Relaxed structures: Fm-3m LiF(100) on Pm-3m KTaO3(100)

4 cells of LiF(100) on 2 of KTaO3(100), with [01-1] along [011]; the film is strained by +0.4% and +0.4% in the plane and +0.0% along its normal. The learned potential PET-MAD placed the film on the substrate, for up to three pairs of terminations. DFT then relaxed up to 6 Å on each side of the interface, with the rest of the substrate held and the rest of the film rigid, and the same atoms of each slab alone.

The interface (36 F, 10 K, 36 Li, 30 O and 10 Ta atoms), relaxed in r2SCAN+rVV10:
122
Lattice="3.982 3.982 0 -3.982 3.982 0 0 0 51.84" pbc="T T F"
K 3.977 3.984 6.666
O -1.988 5.972 6.809
Ta -1.99 5.973 8.59
O -0.054 1.966 8.728
O -2.013 3.926 8.73
O 2.012 4.031 8.733
O 0.053 5.991 8.733
Ta -1.99 1.99 9.005
K -3.981 3.98 10.827
K 0 3.981 10.803
O 1.992 5.971 10.85
O -1.991 5.971 10.897
Ta -1.991 1.991 12.858
O 0 1.991 12.858
Ta 1.991 1.991 12.858
O -1.991 3.982 12.858
O 1.991 3.982 12.858
O 0 5.973 12.858
K 0 0 14.849
O -1.991 1.991 14.849
O 1.991 1.991 14.849
K 0 3.982 14.849
Ta -1.991 1.991 16.84
O 0 1.991 16.84
Ta 1.991 1.991 16.84
O -1.991 3.982 16.84
O 1.991 3.982 16.84
O 0 5.973 16.84
K 0 0 18.831
O -1.991 1.991 18.831
O 1.991 1.991 18.831
K 0 3.982 18.831
Ta -1.991 1.991 20.823
O 0 1.991 20.823
Ta 1.991 1.991 20.823
O -1.991 3.982 20.823
O 1.991 3.982 20.823
O 0 5.973 20.823
O -1.991 1.991 22.798
K 0.001 3.982 22.845
O -1.99 5.973 22.826
K -3.981 3.982 22.869
Ta -1.99 5.973 24.669
O 0.05 2.013 24.93
O 1.971 3.934 24.93
O -1.97 4.032 24.933
O -0.049 5.953 24.932
Ta -1.989 1.991 25.054
O -1.989 1.989 26.847
K 0.002 3.985 26.95
Li -1.98 1.979 28.804
F 0.041 2.017 29.195
F 1.964 3.941 29.195
F -1.942 4.001 29.197
F -0.02 5.922 29.196
Li 0.012 7.951 29.226
Li -1.981 5.961 29.345
Li 0.012 3.968 29.52
Li -0.023 1.957 31.233
Li -2.002 3.935 31.233
Li 2.024 4.005 31.233
F -1.98 5.962 31.246
Li 0.044 5.982 31.232
F 0.011 7.952 31.205
F 0.011 3.97 31.307
F 2.002 5.961 31.261
F 0.012 1.971 33.234
F -1.988 3.971 33.234
Li 0.011 3.969 33.248
F 2.01 3.97 33.234
Li -1.98 5.961 33.224
F 0.01 5.969 33.234
Li 2.002 5.96 33.233
Li 0.011 7.951 33.246
Li 0.011 1.979 35.222
Li -1.98 3.97 35.222
F 0.011 3.97 35.222
Li 2.002 3.97 35.222
F -1.98 5.961 35.222
Li 0.011 5.961 35.222
F 2.002 5.961 35.222
F 0.011 7.952 35.222
F 0.011 1.979 37.205
F -1.98 3.97 37.205
Li 0.011 3.97 37.205
F 2.002 3.97 37.205
Li -1.98 5.961 37.205
F 0.011 5.961 37.205
Li 2.002 5.961 37.205
Li 0.011 7.952 37.205
Li 0.011 1.979 39.188
Li -1.98 3.97 39.188
F 0.011 3.97 39.188
Li 2.002 3.97 39.188
F -1.98 5.961 39.188
Li 0.011 5.961 39.188
F 2.002 5.961 39.188
F 0.011 7.952 39.188
F 0.011 1.979 41.17
F -1.98 3.97 41.17
Li 0.011 3.97 41.17
F 2.002 3.97 41.17
Li -1.98 5.961 41.17
F 0.011 5.961 41.17
Li 2.002 5.961 41.17
Li 0.011 7.952 41.17
F -1.979 1.979 43.154
Li 0.016 1.98 43.165
F -3.97 3.97 43.154
Li -1.975 3.971 43.165
F 0.012 3.97 43.154
Li 2.007 3.971 43.165
F -1.979 5.961 43.154
Li 0.016 5.962 43.165
Li -1.977 1.977 45.094
Li -3.968 3.968 45.094
Li 0.014 3.968 45.094
Li -1.977 5.959 45.094
F 0.014 1.98 45.176
F -1.977 3.971 45.176
F 2.005 3.971 45.176
F 0.014 5.962 45.176

The strained slab of Fm-3m LiF(100) alone (36 F and 36 Li atoms), relaxed in r2SCAN+rVV10:
72
Lattice="3.982 3.982 0 -3.982 3.982 0 0 0 30.24" pbc="T T F"
Li -1.977 1.977 7.222
F 0.014 1.979 7.162
Li -3.968 3.968 7.221
F -1.978 3.969 7.163
Li 0.015 3.968 7.223
F 2.005 3.969 7.163
Li -1.978 5.959 7.222
F 0.013 5.961 7.163
F -1.978 1.979 9.17
Li 0.013 1.977 9.159
F -3.969 3.97 9.17
Li -1.979 3.969 9.158
F 0.013 3.97 9.17
Li 2.004 3.969 9.158
F -1.978 5.961 9.17
Li 0.012 5.96 9.157
F 0.012 1.979 11.153
Li -3.97 3.97 11.155
F -1.979 3.97 11.153
Li 0.012 3.97 11.153
F 2.003 3.97 11.153
Li -1.979 5.96 11.152
F 0.012 5.961 11.153
Li 2.002 5.96 11.154
F -1.98 1.98 13.139
Li 0.011 1.98 13.139
F -3.971 3.971 13.139
Li -1.98 3.971 13.139
F 0.011 3.971 13.139
Li 2.002 3.971 13.139
F -1.98 5.962 13.139
Li 0.011 5.962 13.139
Li -1.98 1.98 15.122
F 0.011 1.98 15.122
Li -3.971 3.971 15.122
F -1.98 3.971 15.122
Li 0.011 3.971 15.122
F 2.002 3.971 15.122
Li -1.98 5.962 15.122
F 0.011 5.962 15.122
F -1.98 1.98 17.104
Li 0.011 1.98 17.104
F -3.971 3.971 17.104
Li -1.98 3.971 17.104
F 0.011 3.971 17.104
Li 2.002 3.971 17.104
F -1.98 5.962 17.104
Li 0.011 5.962 17.104
Li -1.98 1.98 19.087
F 0.011 1.98 19.087
Li -3.971 3.971 19.087
F -1.98 3.971 19.087
Li 0.011 3.971 19.087
F 2.002 3.971 19.087
Li -1.98 5.962 19.087
F 0.011 5.962 19.087
F -1.978 1.98 21.071
Li 0.017 1.981 21.082
F -3.969 3.971 21.071
Li -1.974 3.972 21.082
F 0.013 3.971 21.071
Li 2.008 3.972 21.082
F -1.978 5.962 21.071
Li 0.017 5.963 21.082
Li -1.977 1.978 23.011
Li -3.968 3.969 23.011
Li 0.014 3.969 23.011
Li -1.977 5.96 23.011
F 0.014 1.98 23.092
F -1.977 3.971 23.092
F 2.005 3.971 23.092
F 0.014 5.962 23.092
